Relaxed surfaces of LaSiO3H (P-62c)

Miller indices refer to the conventional cell with roughly a = 7.1 Å, c = 10.9 Å. A slab's termination, or an adsorbate's site, needn't be the most stable one. Unless it was free, the lattice is the bulk crystal's, which may come from another functional.

A (10-10) slab (12 H, 12 La, 36 O and 12 Si atoms), relaxed in r2SCAN:
72
Lattice="6.9779 0 0 0 10.9788 0 0 0 26.4292" pbc="T T F"
O 4.389 1.322 7.908
O 4.389 4.168 7.908
H 0.396 0.617 7.973
H 0.396 4.873 7.973
La 2.539 5.544 8.283
O 4.859 6.811 8.251
O 4.859 9.657 8.251
La 2.539 10.924 8.283
Si 4.171 2.745 8.57
O 2.809 8.234 8.76
Si 4.494 8.234 8.845
O 2.55 2.745 8.978
O 0.93 6.836 9.712
O 0.93 9.633 9.712
La 6 0.111 9.912
La 6 5.378 9.912
O 5.048 2.745 9.985
Si 1.642 8.234 9.961
H 3.491 0.009 10.273
H 3.491 5.481 10.273
Si 1.75 2.745 10.426
O 4.932 8.234 10.45
O 1.012 1.341 10.55
O 1.012 4.149 10.55
O 2.444 8.234 11.4
O 2.915 2.745 11.62
Si 4.582 2.745 11.6
Si 4.065 8.234 11.86
O 5.066 1.336 12.148
O 5.066 4.154 12.148
H 6.929 6.142 12.093
H 6.929 10.326 12.093
La 2.228 0.037 12.413
La 2.228 5.453 12.413
O 4.279 6.866 12.64
O 4.279 9.602 12.64
O 0.79 1.377 13.789
O 0.79 4.113 13.789
La 5.717 5.526 14.016
La 5.717 10.942 14.016
H 3.44 0.652 14.336
H 3.44 4.837 14.336
O 1.577 6.825 14.281
O 1.577 9.643 14.281
Si 0.576 2.745 14.569
Si 1.093 8.234 14.829
O 6.404 8.234 14.809
O 5.933 2.745 15.03
O 4.501 6.83 15.879
O 4.501 9.638 15.879
O 1.443 2.745 15.979
Si 5.239 8.234 16.003
H 0.002 5.498 16.157
H 0.002 10.97 16.157
O 1.559 8.234 16.444
Si 5.131 2.745 16.468
La 2.511 5.601 16.517
La 2.511 10.867 16.517
O 4.419 1.346 16.717
O 4.419 4.143 16.717
O 6.039 8.234 17.451
Si 1.005 2.745 17.584
O 6.298 2.745 17.669
Si 0.682 8.234 17.859
La 6.028 0.055 18.146
La 6.028 5.434 18.146
O 1.37 1.321 18.178
O 1.37 4.168 18.178
H 3.885 6.106 18.456
O 0.9 6.811 18.521
O 0.9 9.657 18.521
H 3.885 10.362 18.456

A (11-22) slab (24 H, 24 La, 72 O and 24 Si atoms), relaxed in r2SCAN with the first 66 atoms held:
144
Lattice="12.086 0 0 0 13.0086 0 0 0 29.435" pbc="T T F"
O 8.416 1.127 12.209
H 6.043 2.761 12.16
Si 6.284 6.019 12.151
O 9.713 7.631 12.209
H 0 9.266 12.16
Si 11.845 12.524 12.151
O 11.695 1.096 12.257
O 6.434 7.601 12.257
H 10.072 3.288 12.495
H 8.057 9.792 12.495
O 4.061 0.763 12.781
O 4.829 5.587 12.832
O 1.982 7.267 12.781
O 1.214 12.091 12.832
O 7.472 5.387 13.146
O 10.657 11.891 13.146
O 0.391 3.381 13.709
O 3.67 3.411 13.661
O 2.373 9.916 13.661
O 5.652 9.885 13.709
La 2.125 1.548 14.069
La 9.961 1.548 14.069
La 3.918 8.052 14.069
La 8.168 8.052 14.069
La 6.043 1.445 14.231
O 8.025 3.048 14.233
Si 4.402 4.719 14.197
La 0 7.949 14.231
O 10.104 9.552 14.233
Si 1.641 11.224 14.197
Si 7.442 4.495 14.55
Si 10.687 10.999 14.55
H 8.057 0.363 14.77
H 10.072 6.868 14.77
O 5.828 4.259 14.92
O 0.215 10.764 14.92
H 0 0.89 15.105
Si 0.241 4.148 15.096
H 6.043 7.394 15.105
Si 5.802 10.652 15.096
O 0.391 5.729 15.202
O 3.67 5.759 15.154
O 5.652 12.233 15.202
O 2.373 12.264 15.154
H 4.029 1.416 15.44
H 2.014 7.921 15.44
O 8.025 5.396 15.726
O 10.104 11.9 15.726
O 10.872 3.716 15.776
O 7.257 10.22 15.776
O 1.429 3.516 16.091
O 4.614 10.02 16.091
O 9.713 1.54 16.606
O 8.416 8.044 16.606
O 6.434 1.509 16.654
O 11.695 8.014 16.654
La 2.125 6.181 17.014
La 9.961 6.181 17.014
La 3.918 12.685 17.014
La 8.168 12.685 17.014
Si 10.445 2.848 17.141
Si 7.684 9.352 17.141
O 1.982 1.176 17.178
La 6.043 6.078 17.176
O 4.061 7.68 17.178
La 0 12.582 17.176
O 5.679 0.823 7.752
O 0.364 7.327 7.752
Si 5.867 1.423 9.137
Si 0.176 7.927 9.137
O 5.88 3.021 9.557
O 0.163 9.525 9.557
O 7.322 1.017 9.952
O 10.807 7.522 9.952
O 4.633 0.993 10.28
O 1.41 7.498 10.28
O 9.801 5.112 10.823
O 6.338 5.19 10.809
O 8.328 11.617 10.823
O 11.791 11.695 10.809
La 7.91 3.423 10.957
La 10.219 9.927 10.957
La 4.15 3.493 11.066
La 1.893 9.997 11.066
Si 7.716 0.047 11.211
O 2.005 4.971 11.184
Si 10.413 6.551 11.211
O 4.038 11.475 11.184
La 12.054 3.541 11.455
Si 1.433 6.446 11.517
La 6.075 10.046 11.455
Si 4.61 12.95 11.517
H 2.024 2.344 11.617
H 4.019 8.848 11.617
O 11.903 6.11 11.918
O 6.226 12.614 11.918
Si 1.376 2.619 17.497
Si 4.667 9.124 17.497
O 11.864 2.324 17.834
H 4.066 5.016 17.819
O 6.265 8.829 17.834
H 1.977 11.521 17.819
Si 6.351 2.273 18.035
H 12.081 5.524 18.029
Si 11.778 8.777 18.035
H 6.048 12.029 18.029
O 6.615 3.839 18.144
O 9.791 3.916 18.142
O 11.514 10.343 18.144
O 8.338 10.42 18.142
H 8.016 6.082 18.421
H 10.113 12.587 18.421
O 4.878 1.904 18.704
O 1.894 3.556 18.681
O 1.165 8.408 18.704
O 4.149 10.06 18.681
O 7.517 1.45 18.894
O 10.612 7.954 18.894
O 2.374 6.254 19.542
O 3.669 12.758 19.542
Si 4.437 1.057 20.093
La 8.266 4.248 20.055
La 3.73 4.255 20.092
La 12.051 4.517 20.091
H 5.912 5.463 20.109
Si 1.606 7.562 20.093
La 2.313 10.759 20.092
La 9.863 10.752 20.055
La 6.078 11.021 20.091
H 0.131 11.967 20.109
Si 7.457 0.956 20.498
O 9.959 6.007 20.525
Si 10.672 7.46 20.498
O 8.17 12.512 20.525
O 5.861 0.456 20.701
O 0.182 6.961 20.701
H 10.319 3.337 20.761
H 7.81 9.842 20.761
O 3.756 2.152 21.001
O 2.287 8.657 21.001
O 7.771 2.291 21.284
O 10.358 8.795 21.284
H 1.802 4.327 21.379
H 4.241 10.831 21.379

A (10-12) slab (18 H, 18 La, 54 O and 18 Si atoms), relaxed in r2SCAN with the first 42 atoms held:
108
Lattice="6.9779 0 0 0 16.3281 0 0 0 29.0173" pbc="T T F"
O 5.085 1.595 12.146
H 0 7.382 12.477
La 2.454 7.382 12.477
H 3.489 15.546 12.477
La 5.943 15.546 12.477
O 5.085 13.169 12.808
O 0.918 4.715 13.071
O 0.975 0.418 13.216
H 3.489 5.472 13.37
Si 0.669 10.442 13.405
O 2.913 2.121 13.548
Si 4.576 2.099 13.568
O 4.464 8.002 13.742
O 6.029 10.126 13.693
La 5.751 5.809 13.906
O 0.918 11.92 13.943
La 2.262 13.973 13.906
O 5.085 3.466 14.206
Si 1.734 1.242 14.346
H 0 14.475 14.293
O 1.526 9.387 14.364
O 5.015 0.904 14.653
Si 5.223 9.049 14.671
H 3.489 12.145 14.724
O 1.596 6.825 14.811
La 2.262 4.482 15.111
La 5.751 12.646 15.111
O 4.407 14.7 15.075
O 2.54 0.165 15.325
O 0.975 2.289 15.275
Si 1.087 8.192 15.45
O 6.401 8.17 15.469
H 0 4.82 15.648
Si 4.157 16.177 15.612
O 4.464 9.873 15.802
O 4.407 5.576 15.946
O 1.596 13.45 16.21
H 3.489 2.909 16.54
La 5.943 2.909 16.54
H 0 11.073 16.54
La 2.454 11.073 16.54
O 1.596 8.696 16.871
H 0.49 2.447 8.134
O 1.528 5.989 8.132
O 5.096 15.793 8.262
La 2.262 3.938 8.772
H 3.322 1.87 9.335
O 4.435 4.561 9.301
H 6.832 9.846 9.314
La 5.638 1.548 9.432
Si 0.962 6.647 9.463
O 6.291 6.61 9.526
O 2.773 14.697 9.5
Si 4.412 15.013 9.464
O 1.201 12.511 9.576
La 2.006 10.424 9.917
O 1.514 8.02 10.053
O 5.107 13.712 10.201
Si 5.184 5.605 10.267
Si 1.885 13.645 10.447
H 0.105 0.324 10.577
O 1.458 5.503 10.627
O 4.507 16.184 10.597
O 1.177 2.983 10.843
O 4.876 11.114 10.904
O 4.355 6.68 11.13
La 5.709 8.93 11.084
La 2.303 0.625 11.187
O 6.047 4.65 11.318
H 3.415 9.163 11.397
Si 4.609 12.617 11.353
O 2.946 12.778 11.418
Si 0.669 4.345 11.547
O 1.108 14.55 11.544
O 0.892 10.047 11.886
O 4.385 0.15 17.153
O 4.409 12.306 17.308
Si 4.16 5.856 17.507
H 0.075 0.985 17.616
O 2.531 5.462 17.605
Si 1.051 13.879 17.629
O 6.374 13.963 17.69
La 5.698 9.412 17.941
La 2.39 1.493 18.035
O 0.861 3.495 18.026
O 4.249 7.363 18.078
O 4.974 4.718 18.368
O 1.616 15.173 18.387
H 6.836 7.658 18.526
Si 5.207 13.038 18.479
H 3.488 9.93 18.557
O 1.473 12.562 18.579
O 4.856 2.162 18.685
Si 1.763 4.581 18.832
La 1.99 7.844 19.068
La 5.628 0.021 19.188
O 0.777 10.061 19.421
O 6.009 11.898 19.352
O 4.454 14.083 19.45
O 2.905 3.546 19.454
Si 4.602 3.564 19.565
Si 0.63 11.626 19.735
O 1.352 5.763 19.804
H 3.354 0.206 19.981
La 2.282 14.318 20.468
H 0.393 15.674 20.753
O 5.276 3.606 20.936
O 1.153 12.374 21.043

A (11-21) slab (24 H, 24 La, 72 O and 24 Si atoms), relaxed in r2SCAN with the first 84 atoms held:
144
Lattice="12.086 0 0 6.043 11.5199 0 0 0 32.0377" pbc="T T F"
O 6.258 1.097 12.091
La 12.086 9.72 12.145
Si 11.845 1.034 12.29
O 4.061 2.402 12.58
O 3.67 5.187 12.754
O 12.477 5.17 12.808
Si 4.402 6.588 12.937
H 10.072 8.812 12.942
O 1.214 0.79 13.058
H 6.043 9.407 13.131
Si 7.442 6.462 13.336
H 14.1 10.001 13.32
O 10.657 0.677 13.413
O 8.025 4.981 13.4
La 2.125 3.49 13.624
La 9.961 3.49 13.624
O 15.756 7.839 13.596
O 12.477 7.821 13.65
La 6.043 3.432 13.807
O 5.828 6.329 13.754
Si 12.327 6.266 13.952
O 8.025 7.633 14.242
O 8.416 10.418 14.416
O 11.695 10.401 14.47
Si 1.641 0.3 14.6
H 8.057 2.524 14.605
O 10.872 6.022 14.72
H 12.086 3.118 14.794
Si 10.687 0.173 14.998
H 4.029 3.713 14.983
O 13.515 5.909 15.076
O 16.147 10.213 15.062
O 5.652 1.533 15.313
O 2.373 1.55 15.259
La 9.961 8.721 15.287
La 14.211 8.721 15.287
O 0.215 0.04 15.417
La 6.043 8.663 15.47
Si 11.845 11.497 15.615
O 10.104 1.345 15.905
O 6.434 4.113 16.133
O 9.713 4.13 16.079
Si 10.445 5.532 16.262
H 16.115 7.755 16.267
O 13.3 11.253 16.383
H 12.086 8.35 16.456
H 8.057 8.944 16.645
O 14.068 3.925 16.725
Si 13.485 5.405 16.661
O 10.657 11.14 16.738
La 3.918 2.433 16.95
La 8.168 2.433 16.95
O 9.713 6.782 16.921
O 6.434 6.765 16.975
La 12.086 2.375 17.132
O 11.871 5.272 17.079
Si 6.284 5.209 17.277
O 14.068 6.577 17.568
O 14.459 9.362 17.741
O 5.652 9.345 17.795
H 2.014 1.467 17.93
Si 13.727 10.763 17.925
O 4.829 4.965 18.045
H 6.043 2.062 18.119
H 10.072 2.656 18.308
Si 10.687 10.637 18.323
O 7.472 4.852 18.401
O 10.104 9.156 18.387
O 8.416 0.494 18.584
O 11.695 0.476 18.638
La 8.168 7.665 18.612
La 16.004 7.665 18.612
O 12.301 10.504 18.742
La 12.086 7.607 18.795
Si 5.802 10.441 18.94
O 4.061 0.288 19.23
O 3.67 3.073 19.404
O 12.477 3.056 19.458
Si 4.402 4.475 19.587
H 10.072 6.699 19.592
O 7.257 10.196 19.708
H 6.043 7.293 19.781
Si 7.442 4.348 19.986
H 14.1 7.888 19.97
O 5.614 0.952 7.73
Si 5.798 1.925 8.889
O 5.772 3.57 8.874
O 6.428 6.071 9.675
O 7.275 1.767 9.759
O 4.61 1.791 10.14
La 7.881 4.236 10.209
La 4.163 4.308 10.386
O 6.474 8.864 10.384
Si 6.312 7.305 10.667
H 2.242 3.517 11.127
Si 7.69 1.176 11.231
O 14.267 11.166 11.186
H 9.733 4.802 11.329
O 17.839 11.298 11.291
O 4.801 7.135 11.41
H 6.071 4.096 11.558
Si 4.638 1.209 11.658
O 10.146 11.193 11.722
O 7.495 7.058 11.812
O 8.483 2.411 11.882
O 11.643 2.558 12.035
La 7.943 9.898 11.953
La 16.141 9.885 12.03
O 16.69 9.997 20.038
O 8.017 2.877 20.123
O 12.625 5.734 20.132
La 6.033 1.356 20.325
O 3.749 5.757 20.27
La 9.891 1.29 20.391
La 2.161 1.459 20.382
O 5.829 4.171 20.398
Si 12.341 4.216 20.529
O 7.935 5.592 20.855
O 8.667 8.545 21.081
H 7.837 0.362 21.207
O 10.89 4.153 21.324
Si 7.632 9.746 21.283
H 12.109 1.347 21.362
H 4.218 1.588 21.583
O 13.517 3.847 21.649
Si 16.768 9.574 21.655
H 11.988 7.701 21.837
O 16.001 8.194 21.902
O 6.251 9.058 21.9
La 14.251 6.487 22
La 5.94 6.598 21.985
La 9.759 6.62 22.053
O 7.855 11.109 22.084
O 16.554 10.914 22.467
O 9.972 2.073 22.684
Si 10.434 3.596 22.858
H 4.204 5.704 22.936
H 7.779 7.029 23.243
Si 13.439 3.664 23.337
O 9.554 4.786 23.408
La 12.106 0.823 23.455
O 1.908 2.183 23.581
O 11.834 3.39 23.706
O 13.867 5.102 23.833
